Relaxed structures from a DFT study of these cases:
- MoCl5 adsorbed on a full inhibitor layer of butanal (bound by butanal → C4H7O* + ½ H2; 3.8 per nm²) on bare Ru(0001)
- the reaction MoCl5 → MoCl4* + Cl* at a full inhibitor layer of butanal (bound by butanal → C4H7O* + ½ H2; 3.8 per nm²) on bare Ru(0001)
- the reaction [C4H7O]* + MoCl5 → Cl* + [C4H7O]MoCl4* at a full inhibitor layer of butanal (bound by butanal → C4H7O* + ½ H2; 3.8 per nm²) on bare Ru(0001)
- the reaction MoCl5 → MoCl5* (between the inhibitors) at a full inhibitor layer of butanal (bound by butanal → C4H7O* + ½ H2; 3.8 per nm²) on bare Ru(0001)
- MoCl5 adsorbed on a full inhibitor layer of butanal (bound by butanal → C4H7O* + ½ H2; 3.8 per nm²), less one molecule per cell, on bare Ru(0001)
- the reaction MoCl5 → MoCl4* + Cl* at a full inhibitor layer of butanal (bound by butanal → C4H7O* + ½ H2; 3.8 per nm²), less one molecule per cell, on bare Ru(0001)

They can include metastable forms and reference structures, such as a clean host or a free molecule. Learned potentials proposed many of the starting structures, and made any amorphous part.

A slab (C20Cl5H35MoO5Ru100, net moment 0.7 μB), relaxed in r2SCAN+rVV10 with the first 50 atoms held:
166
Lattice="13.485 0 0 -6.7425 11.6784 0 0 0 25" pbc="T T F"
Ru 0 1.557 6
Ru 2.697 1.557 6
Ru 5.394 1.557 6
Ru 8.091 1.557 6
Ru 10.788 1.557 6
Ru -1.349 3.893 6
Ru 1.348 3.893 6
Ru 4.045 3.893 6
Ru 6.742 3.893 6
Ru 9.439 3.893 6
Ru -2.697 6.229 6
Ru 0 6.229 6
Ru 2.697 6.229 6
Ru 5.394 6.229 6
Ru 8.091 6.229 6
Ru -4.046 8.564 6
Ru -1.349 8.564 6
Ru 1.348 8.564 6
Ru 4.045 8.564 6
Ru 6.742 8.564 6
Ru -5.394 10.9 6
Ru -2.697 10.9 6
Ru 0 10.9 6
Ru 2.697 10.9 6
Ru 5.394 10.9 6
Ru 1.348 0.779 8.126
Ru 4.045 0.779 8.126
Ru 6.742 0.779 8.126
Ru 9.439 0.779 8.126
Ru 12.136 0.779 8.126
Ru 0 3.114 8.126
Ru 2.697 3.114 8.126
Ru 5.394 3.114 8.126
Ru 8.091 3.114 8.126
Ru 10.788 3.114 8.126
Ru -1.349 5.45 8.126
Ru 1.348 5.45 8.126
Ru 4.045 5.45 8.126
Ru 6.742 5.45 8.126
Ru 9.439 5.45 8.126
Ru -2.697 7.786 8.126
Ru 0 7.786 8.126
Ru 2.697 7.786 8.126
Ru 5.394 7.786 8.126
Ru 8.091 7.786 8.126
Ru -4.046 10.121 8.126
Ru -1.349 10.121 8.126
Ru 1.348 10.121 8.126
Ru 4.045 10.121 8.126
Ru 6.742 10.121 8.126
Ru 10.782 1.545 10.228
Ru 2.692 1.569 10.241
Ru 8.078 1.556 10.234
Ru 6.742 3.893 10.232
Ru 0.007 6.223 10.228
Ru 8.11 6.236 10.2
Ru -1.364 8.562 10.239
Ru 6.745 8.557 10.237
Ru -5.403 10.887 10.245
Ru -2.702 10.904 10.244
Ru 2.694 10.897 10.239
Ru 5.394 10.91 10.245
Ru 5.382 1.544 10.258
Ru -0.018 1.57 10.261
Ru -1.354 3.889 10.262
Ru 1.373 3.889 10.262
Ru 4.054 3.893 10.28
Ru 9.442 3.894 10.261
Ru -2.699 6.235 10.291
Ru 2.709 6.242 10.279
Ru 5.391 6.218 10.256
Ru 1.368 8.55 10.252
Ru 4.04 8.548 10.255
Ru -4.027 8.557 10.274
Ru -0.009 10.909 10.26
Ru 1.315 0.74 12.271
Ru 6.733 0.763 12.279
Ru 12.11 0.824 12.328
Ru 2.741 3.092 12.334
Ru 5.427 3.082 12.326
Ru 8.104 3.09 12.266
Ru 10.796 3.053 12.298
Ru -1.291 5.449 12.294
Ru 9.42 5.416 12.323
Ru 1.306 5.49 12.28
Ru 6.804 5.459 12.303
Ru -0.014 7.794 12.252
Ru 5.434 7.799 12.293
Ru 8.056 7.803 12.296
Ru -4.071 10.114 12.29
Ru -1.342 10.135 12.301
Ru 1.347 10.107 12.27
Ru 4.067 10.115 12.266
Ru 6.727 10.135 12.255
Ru 9.358 0.75 12.353
Ru 3.966 0.777 12.363
Ru 0.011 3.127 12.357
Ru 4.019 5.458 12.365
Ru -2.679 7.752 12.41
Ru 2.683 7.826 12.445
O 0.188 5.598 14.049
C 2.546 0.366 14.131
H 1.451 0.751 14.114
O 11.21 1.838 14.051
H -0.392 8.036 14.248
C -1.386 8.571 14.227
H -4.281 9.831 14.245
O 2.978 2.7 14.332
O -1.309 9.883 14.32
O 4.215 9.907 14.272
C 10.209 0.998 14.378
H 1.641 9.589 14.354
C 8.865 1.387 14.477
C 3.375 1.461 14.505
H 8.682 2.464 14.508
C 0.601 4.412 14.492
Cl 6.806 7.861 14.463
C 2.176 8.62 14.495
C 3.586 8.782 14.504
H -1.316 3.634 14.61
Cl 8.746 4.996 14.615
Mo 6.272 5.361 14.578
C -2.476 7.755 14.649
Cl 5.962 3.011 14.717
C -0.269 3.35 14.662
H 10.531 0.063 14.83
Cl 3.898 5.538 14.773
H 1.62 4.371 14.874
C -4.133 10.747 14.891
H 6.933 0.508 14.954
H 4.165 8.007 15.009
H -3.353 8.306 14.973
H -2.437 5.617 15.114
H 4.192 1.285 15.209
H -0.278 1.291 15.263
H 0.82 7.131 15.343
H -3.13 10.619 15.3
C 7.957 0.557 15.35
H 1.579 11.207 15.353
H 7.27 10.713 15.518
C -2.174 6.574 15.564
C 0.043 2.26 15.65
C 1.593 7.826 15.655
H 1.121 2.218 15.822
H -1.101 6.53 15.751
C -5.216 10.649 15.96
H 2.391 7.207 16.07
H 0.244 9.381 16.369
H -5.149 9.701 16.496
H 9.492 6.768 16.741
C 1.06 8.758 16.743
H -5.105 11.466 16.677
C 7.94 1.088 16.784
H 7.6 2.124 16.823
H 11.717 2.578 16.801
Cl 6.622 5.653 16.931
C -2.912 6.738 16.89
C -0.689 2.529 16.966
H 1.844 9.421 17.116
H 8.945 1.049 17.212
H 7.279 0.487 17.411
H -0.374 3.48 17.403
H -2.608 7.662 17.391
H -2.694 5.903 17.559
H 0.682 8.177 17.587
H -0.492 1.738 17.693

A slab (C20H35O5Ru100), relaxed in r2SCAN+rVV10 with the first 50 atoms held:
160
Lattice="13.485 0 0 -6.7425 11.6784 0 0 0 25" pbc="T T F"
Ru 0 1.557 6
Ru 2.697 1.557 6
Ru 5.394 1.557 6
Ru 8.091 1.557 6
Ru 10.788 1.557 6
Ru -1.349 3.893 6
Ru 1.348 3.893 6
Ru 4.045 3.893 6
Ru 6.742 3.893 6
Ru 9.439 3.893 6
Ru -2.697 6.229 6
Ru 0 6.229 6
Ru 2.697 6.229 6
Ru 5.394 6.229 6
Ru 8.091 6.229 6
Ru -4.046 8.564 6
Ru -1.349 8.564 6
Ru 1.348 8.564 6
Ru 4.045 8.564 6
Ru 6.742 8.564 6
Ru -5.394 10.9 6
Ru -2.697 10.9 6
Ru 0 10.9 6
Ru 2.697 10.9 6
Ru 5.394 10.9 6
Ru 1.348 0.779 8.126
Ru 4.045 0.779 8.126
Ru 6.742 0.779 8.126
Ru 9.439 0.779 8.126
Ru 12.136 0.779 8.126
Ru 0 3.114 8.126
Ru 2.697 3.114 8.126
Ru 5.394 3.114 8.126
Ru 8.091 3.114 8.126
Ru 10.788 3.114 8.126
Ru -1.349 5.45 8.126
Ru 1.348 5.45 8.126
Ru 4.045 5.45 8.126
Ru 6.742 5.45 8.126
Ru 9.439 5.45 8.126
Ru -2.697 7.786 8.126
Ru 0 7.786 8.126
Ru 2.697 7.786 8.126
Ru 5.394 7.786 8.126
Ru 8.091 7.786 8.126
Ru -4.046 10.121 8.126
Ru -1.349 10.121 8.126
Ru 1.348 10.121 8.126
Ru 4.045 10.121 8.126
Ru 6.742 10.121 8.126
Ru 2.691 1.564 10.233
Ru 5.4 1.557 10.237
Ru 8.081 1.567 10.22
Ru 10.782 1.551 10.224
Ru 0.004 6.221 10.242
Ru -1.352 8.561 10.235
Ru 1.355 8.556 10.243
Ru 4.043 8.563 10.234
Ru -2.689 10.883 10.226
Ru -0.014 10.901 10.245
Ru 2.7 10.883 10.235
Ru -0.014 1.56 10.288
Ru -1.346 3.881 10.263
Ru 1.355 3.887 10.266
Ru 4.051 3.885 10.258
Ru 6.733 3.892 10.286
Ru 9.434 3.891 10.274
Ru -2.708 6.234 10.262
Ru 2.69 6.244 10.258
Ru 5.408 6.225 10.264
Ru 8.087 6.227 10.254
Ru -4.047 8.551 10.265
Ru 6.759 8.565 10.25
Ru -5.409 10.901 10.251
Ru 5.389 10.904 10.26
Ru 3.997 0.739 12.322
Ru 9.377 0.74 12.319
Ru 1.353 0.76 12.299
Ru 6.744 0.768 12.284
Ru 12.105 0.812 12.342
Ru 2.773 3.121 12.303
Ru 5.348 3.125 12.339
Ru 8.083 3.111 12.333
Ru 10.805 3.098 12.313
Ru -1.37 5.434 12.268
Ru 6.771 5.447 12.308
Ru 9.416 5.448 12.298
Ru 1.313 5.47 12.309
Ru 4.07 5.457 12.29
Ru 0.003 7.768 12.288
Ru 5.455 7.798 12.316
Ru 8.078 7.765 12.304
Ru -4.079 10.101 12.285
Ru -1.315 10.106 12.31
Ru 1.35 10.123 12.255
Ru 4.053 10.113 12.317
Ru 6.76 10.134 12.28
Ru 0.016 3.109 12.385
Ru -2.696 7.754 12.378
Ru 2.722 7.761 12.38
O 11.065 1.954 14.095
C 2.832 0.594 14.2
H 1.838 1.129 14.198
C 8.653 1.643 14.205
O 3.867 2.822 14.152
H -0.367 7.835 14.244
H 5.228 8.071 14.17
C -1.349 8.435 14.2
C 4.127 8.494 14.161
H 6.66 0.676 14.334
C 9.999 1.164 14.33
H 8.584 2.772 14.27
O 0.826 5.45 14.31
H 4.389 5.717 14.268
O -1.225 9.74 14.332
H -4.101 10.068 14.277
C 3.941 1.489 14.37
O 4.036 9.782 14.358
C 0.911 4.156 14.508
C 3.152 7.52 14.535
C -0.184 3.294 14.65
C -2.518 7.694 14.568
H -1.156 3.775 14.709
H -1.554 5.79 14.668
H 1.902 3.764 14.775
H 10.2 0.271 14.924
C -3.924 10.959 14.945
C 7.559 0.925 14.96
H 4.752 1.167 15.022
H -3.283 5.743 15.017
C 3.664 6.178 15.001
H -3.3 8.298 15.023
H -0.399 1.185 15.091
H 2.834 5.493 15.111
H 2.301 7.906 15.095
C -2.367 6.326 15.179
H -2.93 10.763 15.348
H 1.185 11.62 15.273
C -0.031 2.099 15.56
H -6.003 10.943 15.559
H 1.032 1.95 15.775
H 6.609 2.679 15.799
C -5.01 10.853 16.007
C 7.056 1.743 16.145
H 5.352 6.872 16.193
C 4.46 6.253 16.304
H -4.954 9.885 16.509
H 4.772 5.255 16.619
H 6.309 1.193 16.72
H 11.649 2.465 16.693
C -2.033 6.387 16.669
H 7.887 1.987 16.811
H -1.088 6.911 16.831
H -4.899 11.637 16.759
C -0.77 2.322 16.878
H -1.944 5.383 17.09
H 3.842 6.687 17.094
H -2.813 6.919 17.219
H -0.392 3.208 17.395
H -0.652 1.463 17.543

A slab (C20Cl5H35MoO5Ru100, net moment 0.8 μB), relaxed in r2SCAN+rVV10 with the first 50 atoms held:
166
Lattice="13.485 0 0 -6.7425 11.6784 0 0 0 25" pbc="T T F"
Ru 0 1.557 6
Ru 2.697 1.557 6
Ru 5.394 1.557 6
Ru 8.091 1.557 6
Ru 10.788 1.557 6
Ru -1.349 3.893 6
Ru 1.348 3.893 6
Ru 4.045 3.893 6
Ru 6.742 3.893 6
Ru 9.439 3.893 6
Ru -2.697 6.229 6
Ru 0 6.229 6
Ru 2.697 6.229 6
Ru 5.394 6.229 6
Ru 8.091 6.229 6
Ru -4.046 8.564 6
Ru -1.349 8.564 6
Ru 1.348 8.564 6
Ru 4.045 8.564 6
Ru 6.742 8.564 6
Ru -5.394 10.9 6
Ru -2.697 10.9 6
Ru 0 10.9 6
Ru 2.697 10.9 6
Ru 5.394 10.9 6
Ru 1.348 0.779 8.126
Ru 4.045 0.779 8.126
Ru 6.742 0.779 8.126
Ru 9.439 0.779 8.126
Ru 12.136 0.779 8.126
Ru 0 3.114 8.126
Ru 2.697 3.114 8.126
Ru 5.394 3.114 8.126
Ru 8.091 3.114 8.126
Ru 10.788 3.114 8.126
Ru -1.349 5.45 8.126
Ru 1.348 5.45 8.126
Ru 4.045 5.45 8.126
Ru 6.742 5.45 8.126
Ru 9.439 5.45 8.126
Ru -2.697 7.786 8.126
Ru 0 7.786 8.126
Ru 2.697 7.786 8.126
Ru 5.394 7.786 8.126
Ru 8.091 7.786 8.126
Ru -4.046 10.121 8.126
Ru -1.349 10.121 8.126
Ru 1.348 10.121 8.126
Ru 4.045 10.121 8.126
Ru 6.742 10.121 8.126
Ru -0.009 1.571 10.245
Ru 2.7 1.563 10.237
Ru 10.789 1.554 10.231
Ru 6.74 3.906 10.246
Ru 5.386 6.218 10.243
Ru 8.094 6.223 10.221
Ru -1.356 8.562 10.235
Ru 6.747 8.552 10.221
Ru -5.395 10.897 10.233
Ru -2.691 10.901 10.246
Ru 2.693 10.907 10.246
Ru 5.387 10.908 10.248
Ru 5.39 1.546 10.255
Ru 8.09 1.553 10.254
Ru -1.344 3.886 10.259
Ru 1.353 3.889 10.27
Ru 4.052 3.893 10.277
Ru 9.433 3.891 10.253
Ru -2.708 6.236 10.268
Ru 0.004 6.22 10.253
Ru 2.689 6.237 10.28
Ru -4.033 8.552 10.258
Ru 1.366 8.552 10.254
Ru 4.04 8.552 10.259
Ru -0.009 10.911 10.266
Ru 1.33 0.742 12.261
Ru 6.733 0.766 12.284
Ru 12.15 0.762 12.271
Ru 0.015 3.095 12.345
Ru 2.721 3.083 12.317
Ru 5.418 3.078 12.318
Ru 8.096 3.099 12.27
Ru 10.805 3.069 12.291
Ru -1.366 5.435 12.276
Ru 1.328 5.439 12.326
Ru 9.414 5.427 12.328
Ru 4.029 5.467 12.33
Ru 0.002 7.78 12.266
Ru 5.439 7.793 12.286
Ru 8.076 7.793 12.287
Ru -4.044 10.107 12.274
Ru -1.332 10.125 12.312
Ru 1.35 10.114 12.273
Ru 4.046 10.14 12.285
Ru 6.741 10.113 12.26
Ru 3.985 0.767 12.369
Ru 9.395 0.776 12.379
Ru 6.745 5.497 12.435
Ru -2.675 7.746 12.374
Ru 2.661 7.818 12.424
C 2.596 0.347 14.13
H 1.484 0.665 14.101
H -0.259 8.014 14.133
C -1.3 8.509 14.167
Cl 6.805 8.706 14.203
O 2.976 2.708 14.33
O 10.799 2.673 14.257
H 1.537 9.513 14.345
H -4.201 9.824 14.33
O 4.017 10.111 14.315
C 10.279 1.453 14.384
O 1.334 5.245 14.393
O -1.275 9.799 14.353
C 8.876 1.283 14.473
C 3.375 1.476 14.514
H 8.38 2.255 14.504
H -0.898 3.777 14.454
C 2.152 8.591 14.476
C 3.542 8.905 14.486
C 0.056 3.251 14.581
Mo 6.476 5.164 14.633
H -0.743 6.123 14.628
C -2.302 7.564 14.55
Cl 8.894 4.937 14.722
H -2.345 5.395 14.695
Cl 4.112 5.54 14.75
H 10.932 0.666 14.779
Cl 6.02 2.86 14.757
H 4.218 8.164 14.924
C -4.012 10.752 14.93
H -0.565 1.225 14.977
C 1.029 4.195 15.008
C -1.753 6.244 15.041
H 7.255 0.009 15.118
H -3.167 7.948 15.088
H 4.183 1.31 15.232
H -2.975 10.648 15.248
C 8.268 0.293 15.43
H 2.131 11.066 15.421
C -0.086 2.055 15.507
H 0.77 7.218 15.464
C 1.66 7.801 15.679
H 0.916 1.701 15.766
H -5.999 10.872 15.822
H 2.426 7.072 15.947
H 1.547 4.049 15.968
C -4.963 10.712 16.124
Cl 6.712 6.545 16.519
H 11.639 2.739 16.575
C -1.681 6.183 16.566
H 0.574 9.429 16.625
H -4.907 9.749 16.633
C 8.242 0.868 16.848
C -0.851 2.35 16.795
H -4.688 11.497 16.833
H 7.671 1.797 16.89
H -1.198 5.262 16.896
C 1.386 8.735 16.856
H -2.687 6.209 16.99
H -1.119 7.032 16.964
H 2.27 9.325 17.11
H 9.257 1.084 17.19
H 12.53 1.448 17.403
H -0.324 3.093 17.4
H 7.791 0.159 17.546
H 1.101 8.16 17.739
